Relaxed structures: Au3Pt on amorphous HfO2

The learned potential PET-MAD made the oxide and the electrode by melting and quenching. DFT then relaxed the atoms toward forces of 0.1 eV/Å.

A periodic stack of oxide and electrode (Au56Hf42O84Pt18), relaxed in r2SCAN:
200
Lattice="10.5 0 0 0 10.5 0 0 0 27.2845" pbc="T T T"
Hf 3.891 5.698 0.092
O 8.882 3.082 0.191
Hf 5.385 0.128 0.34
O 1.228 2.172 0.841
O 6.965 9.183 0.841
Hf 6.903 7.038 0.968
O 0.124 7.736 1.14
O 0.639 4.704 1.534
O 5.548 5.649 1.489
O 9.012 0.759 1.58
O 3.383 4.242 1.592
O 3.154 6.834 1.654
O 4.576 9.452 1.777
O 1.827 9.816 1.804
Hf 10.337 9.642 1.936
O 5.961 1.146 2.071
O 8.497 6.437 2.221
Hf 1.897 3.223 2.483
Hf 10.455 6.244 2.557
Hf 3.08 8.622 2.796
O 6.479 7.647 2.909
Hf 6.745 9.641 2.913
Hf 4.267 5.429 3.042
O 8.827 8.885 3.158
Hf 9.045 1.905 3.329
O 2.884 1.692 3.444
Hf 4.887 1.728 3.649
O 0.226 3.094 3.62
O 1.182 7.535 3.602
O 10.495 0.303 3.65
O 5.23 3.78 3.796
O 7.76 0.602 4.101
O 2.574 4.605 4.059
O 4.138 7.17 4.109
O 7.935 3.369 4.197
Hf 8.023 7.098 4.248
O 5.18 10.295 4.194
O 9.566 5.623 4.341
O 2.415 9.55 4.63
Hf 1.429 0.924 5.031
O 7.201 8.863 5.079
O 6.491 6.017 5.206
Hf 9.104 9.986 5.323
O 9.859 1.779 5.469
Hf 9.612 3.866 5.505
O 9.669 7.992 5.475
Hf 1.23 8.107 5.548
O 5.664 1.917 5.587
Hf 6.355 3.889 5.579
O 2.348 2.388 6.043
Hf 4.687 6.956 6.026
Hf 2.514 4.377 6.064
Hf 6.078 10.343 6.052
O 2.623 6.698 6.173
O 0.551 10.016 6.223
O 0.63 4.638 6.466
O 4.57 4.758 6.481
O 4.875 8.824 6.533
O 8.011 3.955 6.742
O 7.928 0.106 6.796
Au 5.337 1.698 8.776
Pt 7.44 4.046 8.805
Pt 4.691 4.513 8.776
Au 6.735 6.703 8.81
Au 1.12 7.892 8.807
Au 0.435 0.27 8.871
Au 8.145 1.041 8.889
Au 2.559 2.354 8.877
Au 8.877 8.594 8.91
Au 3.164 10.046 8.88
Au 10.214 3.16 8.986
Au 1.914 5.127 9.003
Au 3.937 7.248 8.957
Au 5.988 9.412 8.965
Pt 9.596 5.889 9.083
Pt 4.14 2.921 11.147
Pt 6.237 4.846 11.057
Au 4.733 0.121 11.239
Pt 1.957 0.819 11.23
Au 9.691 1.465 11.221
Au 6.902 2.132 11.175
Au 10.469 9.14 11.248
Pt 1.342 3.516 11.302
Pt 8.976 4.25 11.285
Pt 3.558 5.636 11.268
Au 0.749 6.305 11.329
Au 8.323 6.98 11.305
Au 2.768 8.499 11.301
Au 7.593 9.769 11.277
Au 5.505 7.757 11.36
Pt 5.704 3.305 13.425
Au 3.568 1.304 13.47
Pt 0.761 1.942 13.503
Au 2.98 4.087 13.508
Au 1.555 9.734 13.547
Au 6.282 0.341 13.555
Au 8.448 2.598 13.558
Au 0.123 4.688 13.553
Au 7.773 5.336 13.591
Au 5.126 6.169 13.591
Au 2.433 6.964 13.586
Au 10.009 7.503 13.603
Pt 7.172 8.11 13.596
Au 9.175 10.285 13.559
Au 3.425 9.947 15.65
Au 7.926 0.977 15.828
Au 5.19 1.773 15.755
Au 2.361 2.423 15.803
Pt 10.11 3.03 15.817
Au 4.62 4.51 15.845
Au 1.783 5.269 15.794
Pt 6.077 9.188 15.793
Au 0.349 0.357 15.874
Au 9.454 5.801 15.93
Pt 3.992 7.242 15.949
Au 1.194 8.095 15.904
Au 8.803 8.612 15.905
Pt 7.351 3.791 15.996
Pt 6.72 6.511 15.983
Au 6.14 0.412 18.037
Au 9.109 1.58 18.238
Au 3.959 2.837 18.232
Au 9.521 4.3 18.324
Au 10.383 7.129 18.331
Au 5.42 8.309 18.348
Au 3.378 0.044 18.447
Pt 6.695 3.075 18.394
Au 4.822 5.588 18.394
Au 2.65 7.783 18.404
Au 1.252 2.356 18.479
Au 1.944 5.081 18.513
Au 7.553 6.396 18.544
Au 8.437 9.27 18.46
Au 0.692 9.962 18.552
O 6.24 2.086 20.299
O 8.524 10.303 20.644
O 5.828 9.179 20.944
Hf 4.424 2.714 20.985
O 0.317 5.289 21.003
O 7.827 6.767 20.975
Hf 1.269 3.571 21.237
O 3.161 4.364 21.175
O 5.083 6.605 21.182
Hf 6.74 0.374 21.281
Hf 10.293 0.1 21.425
O 2.649 1.911 21.562
O 10.368 2.1 21.648
O 1.688 9.903 21.84
Hf 9.371 6.136 22.009
Hf 6.418 7.712 22.111
O 5.493 4.003 22.166
O 10.046 8.404 22.155
O 4.908 1.002 22.335
Hf 4.157 5.604 22.539
O 8.807 4.232 22.715
O 7.496 1.591 22.8
Hf 3.095 0.46 22.929
O 2.383 6.414 22.994
Hf 1.447 8.176 22.958
O 7.149 9.577 23.209
Hf 7.029 3.477 23.253
O 1.139 3.612 23.275
O 9.882 0.342 23.378
O 8.095 7.086 23.603
O 3.244 9.054 23.627
Hf 9.97 2.456 23.769
O 0.045 6.366 23.762
O 5.133 7.112 23.759
Hf 9.064 8.93 24.096
O 3.573 4.393 24.19
Hf 6.761 0.646 24.601
Hf 1.593 5.19 24.588
O 0.66 8.841 24.61
O 2.7 1.303 24.723
O 5.67 2.462 24.651
O 7.188 4.745 24.792
O 8.215 2.358 24.981
O 10.077 4.154 25.111
Hf 8.915 5.956 25.229
Hf 4.224 8.196 25.267
Hf 3.889 2.909 25.516
O 8.321 10.242 25.468
O 5.34 9.927 25.579
O 0.221 1.785 25.782
O 2.735 6.736 25.815
O 9.252 7.842 25.858
O 2.255 4.016 26.287
O 0.384 5.926 26.366
O 2.577 9.246 26.414
Hf 7.088 3.64 26.459
Hf 0.808 7.96 26.518
Hf 1.879 0.629 26.7
O 5.09 4.059 26.714
Hf 9.007 1.064 26.843
O 6.844 1.409 26.798
O 5.219 7.184 26.764
Hf 0.294 3.762 27.032
O 7.832 5.58 26.994
O 3.778 1.353 27.1
O 0.058 10.054 27.14

A periodic stack of oxide and electrode (Au56Hf42O84Pt18), relaxed in r2SCAN:
200
Lattice="10.5 0 0 0 10.5 0 0 0 27.285" pbc="T T T"
O 6.617 8.819 0.172
O 4.534 1.244 0.288
O 9.232 8.104 0.321
Hf 7.5 0.124 0.41
O 7.095 2.037 0.793
O 0.92 5.855 0.895
Hf 2.406 7.523 0.883
O 3.76 9.101 0.921
O 3.841 3.47 1.295
O 9.161 10.486 1.594
O 2.256 1.039 1.711
O 9.409 3.263 1.72
O 4.043 6.666 1.799
O 6.797 6.821 1.771
Hf 5.414 8.395 1.815
Hf 0.178 1.464 1.875
O 6.083 4.105 1.881
Hf 4.071 1.584 2.242
O 1.397 8.57 2.226
O 6.388 10.194 2.199
Hf 9.877 8.535 2.34
Hf 0.083 4.867 2.514
O 9.339 6.523 2.581
Hf 7.527 2.991 2.682
Hf 4.197 4.847 2.712
O 0.91 2.993 3.067
O 2.18 5.258 3.229
O 0.329 0.189 3.537
O 8.246 8.644 3.542
O 3.757 0.072 3.612
O 5.972 1.768 3.663
Hf 7.492 6.632 3.679
O 3.648 2.948 3.841
O 8.589 1.579 3.914
O 8.192 4.558 3.877
O 5.807 8.074 3.894
Hf 7.316 10.462 4.07
O 5.499 5.355 4.224
O 0.367 8.103 4.36
Hf 2.004 9.768 4.367
O 0.224 5.112 4.626
O 3.068 7.981 4.657
Hf 1.807 3.447 4.785
Hf 1.707 6.515 5.045
O 1.906 1.483 5.184
Hf 10.171 1.051 5.318
Hf 4.449 1.327 5.255
O 8.544 6.722 5.492
O 5.936 10.338 5.507
Hf 4.802 8.522 5.578
O 8.761 10.126 5.631
O 10.2 2.997 5.835
Hf 8.924 4.669 5.839
O 2.894 4.978 5.761
Hf 5.107 4.883 6.139
Hf 9.751 8.31 6.137
O 0.779 9.899 6.138
O 3.487 10.094 6.056
O 7.058 4.422 6.34
O 4.657 2.888 6.376
O 5.076 6.885 6.573
O 0.74 7.017 6.662
Pt 2.217 10.083 7.739
Au 9.275 6.009 8.67
Pt 9.094 8.637 8.738
Au 6.565 9.835 8.7
Au 3.77 2.021 8.847
Au 9.202 3.37 8.814
Au 1.073 2.009 8.864
Au 6.533 1.968 8.856
Au 6.696 7.247 8.985
Pt 8.958 0.763 9.138
Au 6.761 4.604 9.068
Au 1.334 4.718 9.081
Au 1.284 7.463 9.061
Au 4.065 4.651 9.305
Au 3.992 7.317 9.42
Au 3.95 9.972 9.685
Pt 0.706 10.006 9.754
Au 5.189 2.326 11.329
Au 7.283 0.148 11.407
Au 2.348 1.156 11.443
Au 0.426 3.349 11.427
Au 8.022 2.89 11.477
Au 8.552 5.7 11.48
Au 9.55 8.463 11.513
Au 2.135 8.562 11.546
Au 0.823 6.091 11.623
Pt 5.91 5.099 11.663
Pt 9.967 0.753 11.762
Au 6.719 7.923 11.75
Au 3.147 4.528 11.999
Au 4.696 10.002 12.431
Au 4.238 7.092 12.573
Au 3.755 2.347 13.621
Au 9.524 4.166 13.686
Pt 0.984 1.995 13.793
Au 6.457 3.245 13.751
Au 9.549 6.919 13.81
Pt 9.934 9.657 13.941
Au 2.185 10.029 13.862
Au 1.889 7.156 14.048
Au 7.082 9.717 13.97
Au 6.642 6.22 14.076
Au 8.726 1.589 14.233
Au 2.12 4.45 14.728
Au 4.701 0.301 15.257
Au 4.232 6.234 15.425
Pt 2.595 1.964 16.03
Au 4.888 3.571 15.984
Au 7.833 4.226 16.002
Pt 10.443 5.535 16.011
Pt 10.431 2.931 16.108
Pt 0.226 8.186 16.087
Au 5.894 8.421 16.137
Au 3.053 8.741 16.116
Au 0.429 0.336 16.242
Pt 6.894 1.573 16.233
Pt 8.203 6.993 16.187
Pt 8.376 9.751 16.313
Pt 2.118 6.475 17.171
Au 5.916 6.077 17.77
Pt 4.24 1.773 18.225
Au 4.552 9.666 18.31
Au 9.171 2.604 18.402
Au 6.441 3.393 18.423
Au 3.629 4.456 18.411
Au 1.478 2.049 18.476
Au 1.811 9.665 18.505
Pt 6.934 0.504 18.569
Au 0.704 4.698 18.576
Au 8.508 5.409 18.626
Au 7.693 8.177 18.627
Au 9.627 10.27 18.72
Au 10.475 7.467 18.754
Au 3.645 7.221 19.112
O 8.725 2.799 20.648
O 6.755 10.282 20.602
O 1.657 2.501 20.75
Hf 3.531 1.882 20.931
O 5.474 2.591 21.101
O 4.521 7.981 21.101
O 0.233 0.246 21.336
Hf 7.235 1.604 21.375
O 4.873 5.215 21.427
Hf 8.312 4.809 21.484
O 2.007 5.89 21.517
O 7.422 6.568 21.532
O 3.69 0.103 21.607
Hf 10.46 2.23 21.783
O 10.243 4.459 21.785
Hf 5.363 9.616 21.839
O 9.826 7.605 22.076
Hf 3.669 6.577 22.228
O 7.295 3.554 22.712
Hf 0.199 9.354 22.671
O 8.761 1.304 22.77
Hf 5.237 3.914 22.753
Hf 0.521 6.067 22.761
O 3.589 2.642 22.87
O 6.218 0.781 22.994
O 1.812 8.043 22.966
Hf 7.98 7.475 23.193
O 6.222 8.613 23.414
O 0.838 2.334 23.584
O 8.817 5.606 23.552
O 3.669 4.973 23.703
O 8.962 9.239 23.741
O 6.142 5.424 24.096
O 4.068 7.434 24.201
O 1.26 5.021 24.288
Hf 7.531 1.247 24.49
Hf 2.5 3.317 24.473
O 0.737 9.969 24.592
O 8.948 2.749 25.029
Hf 7.763 4.393 24.958
O 0.261 7.267 24.999
Hf 2.29 8.252 24.954
O 6.385 2.78 25.204
Hf 4.577 5.708 25.409
O 7.823 7.765 25.365
Hf 5.604 8.838 25.381
O 2.383 1.547 25.526
Hf 0.165 1.671 25.457
O 3.733 9.613 25.533
Hf 9.709 8.873 25.717
O 6.475 0.095 25.77
O 8.941 0.327 25.983
O 3.966 3.854 25.951
O 0.823 3.498 26.169
Hf 0.522 5.451 26.188
O 2.602 6.563 26.235
O 8.979 5.431 26.366
O 5.422 7.154 26.495
O 6.477 4.931 26.609
O 1.504 8.91 26.804
Hf 2.679 0.268 27.032
Hf 7.492 6.787 27.143
Hf 5.47 3.166 27.239
O 0.613 0.932 27.275

A periodic stack of oxide and electrode (Au56Hf42O84Pt18), relaxed in r2SCAN:
200
Lattice="10.5 0 0 0 10.5 0 0 0 26.9269" pbc="T T T"
O 6.129 0.54 0.007
Hf 8.366 6.699 0.039
O 0.911 0.269 0.151
Hf 0.924 4.198 0.474
O 7.589 2.568 0.73
Hf 6.099 9.158 0.702
O 9.889 5.837 1.079
O 7.306 5.308 1.168
O 10.102 2.858 1.294
O 4.564 2.414 1.378
O 1.877 5.837 1.431
Hf 10.028 0.485 1.545
O 4.477 5.698 1.487
O 7.457 7.758 1.576
O 2.013 8.581 1.569
O 3.663 10.416 1.633
O 9.825 8.932 1.749
Hf 6.306 1.5 1.853
O 2.305 3.416 1.901
Hf 8.477 3.89 2.082
O 7.331 10.225 2.078
Hf 0.558 7.304 2.163
O 5.079 8.209 2.224
Hf 6.127 6.356 2.544
O 1.163 0.79 2.651
Hf 3.177 1.732 2.85
Hf 3.044 5.062 3.051
Hf 3.413 8.913 3.098
O 7.774 2.254 3.218
Hf 8.262 8.911 3.355
O 5.159 1.018 3.522
O 9.659 4.539 3.62
O 6.976 4.736 3.581
O 2.13 7.256 3.618
O 9.494 0.106 3.727
O 9.831 7.34 3.868
O 4.054 3.421 4.002
O 4.643 6.062 4.046
O 7.232 7.332 4.078
O 2.984 0.055 4.247
O 1.723 2.356 4.579
Hf 0.857 0.453 4.658
O 1.775 4.943 4.653
Hf 8.472 5.829 4.854
O 4.619 8.675 4.918
O 7.196 10.1 4.85
Hf 8.16 1.421 5
Hf 5.049 0.201 5.326
Hf 6.176 3.922 5.335
Hf 0.091 3.712 5.416
O 1.024 9.054 5.378
Hf 1.183 6.984 5.479
O 8.306 3.665 5.608
O 10.04 1.693 5.678
O 6.345 1.92 5.783
Hf 3.044 3.292 5.949
Hf 4.847 6.843 5.896
O 10.118 5.717 6.027
O 6.746 5.777 6.039
O 3.784 1.482 6.306
O 4.559 4.578 6.369
O 2.925 6.804 6.377
O 1.366 3.607 6.932
Pt 0.155 9.09 7.29
Au 7.909 9.273 7.368
Au 5.334 8.883 7.953
Au 2.7 9.372 8.278
Au 1.569 6.864 8.547
Au 3.886 1.344 8.608
Au 6.729 1.123 8.802
Au 6.748 3.853 9.069
Au 9.215 5.256 9.123
Au 9.289 2.625 9.159
Au 6.756 6.61 9.249
Pt 9.396 0.021 9.334
Au 4.021 4.033 9.322
Pt 9.386 7.894 9.264
Au 1.258 4.188 9.419
Au 1.292 1.458 9.811
Au 4.079 6.817 9.856
Pt 7.096 9.2 10.125
Au 1.049 9.262 10.497
Pt 4.396 9.597 10.466
Pt 4.939 1.886 10.928
Pt 0.504 6.567 10.945
Au 7.786 1.34 11.359
Au 5.589 4.877 11.542
Au 8.347 6.885 11.647
Au 8.446 4.069 11.731
Au 2.64 5.13 11.741
Au 5.639 7.71 12.229
Au 2.661 0.256 12.308
Au 0.622 3.118 12.264
Au 2.77 7.899 12.27
Au 10.355 0.465 12.353
Pt 5.478 0.01 12.709
Au 7.98 9.406 12.724
Au 3.381 2.84 13
Pt 10.496 8.239 13.027
Pt 6.116 2.732 13.187
Pt 10.383 5.524 13.3
Pt 8.785 2.238 13.783
Au 7.166 5.67 13.808
Au 4.214 5.744 13.983
Au 4.186 8.492 14.693
Au 1.608 9.59 14.846
Au 3.9 0.796 14.873
Au 0.802 1.707 14.92
Au 1.749 6.893 14.945
Au 1.944 4.196 15.037
Au 6.74 0.69 15.062
Au 6.885 8.311 15.107
Au 9.385 9.937 15.059
Pt 9.749 4.125 15.444
Au 9.379 6.994 15.38
Pt 7.158 3.553 15.508
Au 4.506 3.396 15.688
Au 5.831 5.98 16.248
Pt 8.97 1.795 16.622
Au 4.897 9.861 17.08
Au 2.296 0.665 17.183
Pt 7.619 9.902 17.345
Pt 6.438 1.966 17.619
Au 2.622 5.897 17.584
Au 2.433 8.539 17.589
Au 2.554 3.251 17.825
Au 10.314 9.786 17.763
Au 7.804 7.239 17.85
Au 7.86 4.449 17.999
Au 0.092 4.503 17.968
Au 0.067 7.157 17.991
Au 5.06 4.356 18.373
Au 4.957 7.355 18.413
Au 0.188 1.853 18.601
Au 4.25 1.416 19.068
Au 8.192 1.109 19.469
Pt 6.075 9.821 19.508
O 4.122 4.686 20.487
O 3.762 7.724 20.459
O 9.334 4.588 20.603
O 6.488 6.19 20.623
O 0.755 2.182 20.803
O 0.379 9.568 20.829
O 1.495 6.005 20.87
Hf 7.452 4.583 21.044
O 8.829 7.664 20.966
Hf 0.677 4.138 21.123
Hf 0.282 7.671 21.083
O 6.392 2.898 21.28
Hf 6.973 7.889 21.443
O 6.074 9.773 21.628
O 8.709 1.025 21.694
Hf 3.924 9.268 21.723
Hf 3.437 6.161 21.78
Hf 4.367 3.248 21.87
Hf 0.314 0.643 21.973
O 2.444 0.135 22.06
O 2.461 3.909 22.23
Hf 6.836 1.166 22.439
O 2.25 8.085 22.414
O 4.696 1.301 22.49
O 4.996 7.447 22.633
O 4.987 4.789 22.937
O 0.078 4.313 23.045
O 7.798 5.103 22.968
O 10.363 7.162 23.076
O 7.387 8.097 23.497
O 1.216 1.772 23.665
O 2.47 5.994 23.829
O 4.31 9.555 23.819
O 10.008 10.249 23.798
Hf 3.157 0.816 23.878
O 6.904 2.678 23.871
Hf 9.463 5.638 24.108
Hf 1.821 4.026 24.247
Hf 1.461 7.782 24.22
O 7.158 0.184 24.276
O 3.571 2.833 24.285
Hf 6.282 4.584 24.439
Hf 5.535 8.124 24.478
Hf 8.592 9.263 24.771
O 1.853 9.769 24.82
Hf 0.17 1.165 25.335
O 9.228 2.469 25.253
O 5.151 6.248 25.297
O 0.349 5.021 25.493
O 7.9 5.442 25.471
O 9.619 7.552 25.472
Hf 7.404 1.783 25.699
O 5.715 3.31 25.93
O 3.539 0.824 25.958
O 1.494 2.7 26.06
O 2.148 7.584 26.131
O 7.09 8.316 26.054
O 2.933 4.61 26.208
O 8.947 0.144 26.338
Hf 3.856 2.742 26.423
O 4.499 8.51 26.454
Hf 3.651 6.387 26.709
Hf 2.635 9.635 26.805

A periodic stack of oxide and electrode (Au56Hf42O84Pt18), relaxed in r2SCAN:
200
Lattice="10.5 0 0 0 10.5 0 0 0 27.2287" pbc="T T T"
O 9.649 0.572 0.034
O 9.132 8.58 0.112
Hf 5.684 4.704 0.215
O 4.858 0.683 0.266
Hf 3.336 7.347 0.341
Hf 3.298 2.216 0.426
O 1.361 1.623 0.744
Hf 7.465 7.424 0.693
O 9.227 6.243 1.037
O 7.312 0.028 1.094
O 9.129 3.115 1.112
O 1.594 6.695 1.332
O 3.283 9.119 1.452
Hf 7.327 2.117 1.646
O 4.131 5.863 1.592
O 5.673 8.012 1.618
O 5.472 3.163 1.677
O 6.884 5.627 1.82
O 0.801 9.733 1.756
Hf 5.205 10.043 1.858
O 2.944 3.618 1.961
Hf 9.308 9.834 1.988
Hf 9.036 4.78 2.339
O 3.497 1.129 2.395
O 8.145 8.256 2.551
Hf 2.187 5.408 2.732
O 0.425 4.16 2.829
O 8.817 0.995 2.935
O 5.995 1.149 3.106
O 7.726 3.442 3.147
Hf 2.275 10.167 3.112
Hf 5.443 6.191 3.167
Hf 4.326 2.854 3.358
O 4.463 9.678 3.798
O 1.217 1.145 4.063
O 8.717 5.833 4.149
O 3.545 6.49 4.053
O 5.616 4.45 4.234
O 9.87 9.316 4.157
O 2.763 3.979 4.41
O 1.052 6.024 4.41
Hf 0.887 3.025 4.458
Hf 8.073 8.024 4.51
O 6.07 7.483 4.578
O 2.196 8.996 4.888
Hf 9.007 0.762 4.971
O 9.467 2.804 4.974
O 7.466 9.856 5.031
Hf 5.696 0.474 5.114
Hf 7.452 3.716 5.131
O 4.348 1.931 5.168
Hf 4.165 8.265 5.339
O 7.212 1.814 5.651
Hf 2.508 5.556 5.892
Hf 9.965 5.723 5.871
Hf 0.466 8.846 5.988
O 9.276 7.653 6.091
O 0.871 4.193 6.24
O 10.191 0.087 6.421
O 4.931 9.675 6.402
O 8.316 4.789 6.523
O 3.921 6.783 6.663
O 1.102 6.861 6.727
Au 3.91 3.07 7.016
Pt 5.02 6.449 8.478
Au 0.345 3.635 8.655
Au 2.409 1.443 8.76
Au 5.816 3.946 8.793
Au 1.585 9.255 8.848
Au 7.552 7.492 8.881
Au 10.183 0.94 9.044
Au 5.217 1.297 8.951
Au 2.971 4.526 9
Au 0.476 6.549 9.079
Au 7.63 10.248 9.051
Au 8.442 4.939 9.234
Au 5.099 9.05 9.159
Au 7.903 2.306 9.823
Pt 9.716 8.892 10.124
Au 3.091 7.159 10.244
Pt 3.313 10.326 10.776
Au 5.896 5.919 10.981
Pt 10.434 2.842 11.166
Au 2.883 2.595 11.278
Au 1.548 5.066 11.347
Au 6.124 0.346 11.406
Au 9.456 6.475 11.389
Pt 7.287 8.334 11.434
Au 5.637 3.093 11.453
Au 0.782 0.314 11.621
Pt 8.188 4.107 11.954
Au 1.22 8.212 11.963
Pt 4.629 8.418 12.074
Au 3.75 5.736 13.024
Au 9.2 1.322 13.156
Au 9.252 8.962 13.197
Au 3.929 0.322 13.509
Pt 10.301 3.841 13.615
Pt 1.634 1.953 13.666
Au 6.176 6.839 13.718
Pt 6.516 1.585 13.793
Pt 4.059 3.077 13.761
Au 1.08 6.209 13.823
Pt 6.54 9.47 13.795
Pt 6.46 4.24 13.87
Au 8.768 6.09 14.02
Au 2.892 8.371 14.185
Au 0.753 10.191 14.747
Pt 8.409 2.911 15.336
Pt 2.039 4.101 15.344
Au 8.394 0.13 15.593
Pt 4.548 5.06 15.749
Au 10.425 7.815 15.813
Au 7.688 7.945 15.902
Au 3.128 1.65 16.062
Pt 5.779 2.663 16.137
Au 4.914 7.761 16.082
Au 5.416 10.447 16.101
Pt 7.244 5.21 16.245
Au 10.1 4.912 16.338
Au 2.321 6.644 16.345
Au 0.28 2.08 16.462
Au 2.49 9.425 16.922
Au 10.282 10.033 17.65
Au 7.843 2.065 17.928
Au 3.006 3.862 18.047
Au 7.453 9.722 18.161
Au 5.705 4.325 18.416
Au 9.254 7.478 18.359
Au 4.928 1.534 18.506
Au 6.54 7.004 18.503
Au 2.042 1.088 18.61
Au 4.704 9.24 18.601
Au 8.525 4.789 18.722
Au 0.952 5.87 18.674
Au 3.826 6.51 18.673
Au 0.606 3.284 19.418
O 9.034 1.575 19.828
O 0.35 9.078 20.437
Hf 0.026 0.441 20.675
O 5.643 2.316 20.988
Hf 7.566 1.999 21.206
O 7.957 3.937 21.198
O 1.841 6.304 21.392
O 4.01 8.386 21.352
O 5.897 5.916 21.483
O 3.399 4.361 21.64
Hf 4.024 6.419 21.617
Hf 0.179 7.467 21.607
O 8.582 7.703 21.666
O 6.448 10.191 21.651
O 3.357 1.068 21.922
O 8.952 0.258 21.962
Hf 1.381 4.412 22.184
Hf 7.753 5.724 22.185
O 9.964 5.605 22.349
Hf 4.557 9.981 22.307
Hf 4.421 2.824 22.448
O 0.827 0.865 22.499
Hf 7.653 9.118 22.827
O 10.452 3.228 23.136
O 7.687 2.01 23.236
O 0.817 8.228 23.237
O 7.079 7.208 23.613
Hf 9.666 1.369 23.666
O 2.632 3.056 23.676
O 3.934 6.718 23.711
Hf 2.342 1.024 23.89
O 3.054 9.581 23.861
O 4.558 1.191 24.004
O 5.322 3.81 23.981
O 7.902 4.688 23.991
O 1.52 5.327 23.966
O 5.721 9.241 23.956
O 8.716 9.994 24.392
Hf 9.855 4.844 24.454
Hf 2.248 7.759 24.471
Hf 6.955 2.977 24.868
O 0.598 0.954 25.147
O 9.855 6.77 25.065
Hf 5.703 7.277 25.056
Hf 3.09 4.548 25.232
O 9.141 2.689 25.297
Hf 4.85 10.413 25.539
O 6.689 0.979 25.612
O 4.073 8.424 25.948
O 2.895 0.648 26.033
O 2.153 6.299 26.101
O 4.503 5.896 26.197
O 1.353 8.53 26.268
O 6.633 8.732 26.345
Hf 8.059 10.164 26.264
O 1.952 3.37 26.358
O 4.4 3.416 26.458
O 10.358 4.737 26.459
O 6.877 6.174 26.454
Hf 0.112 6.792 26.84
Hf 10.459 2.759 26.878
O 7.027 3.333 26.91
Hf 1.123 10.408 26.922
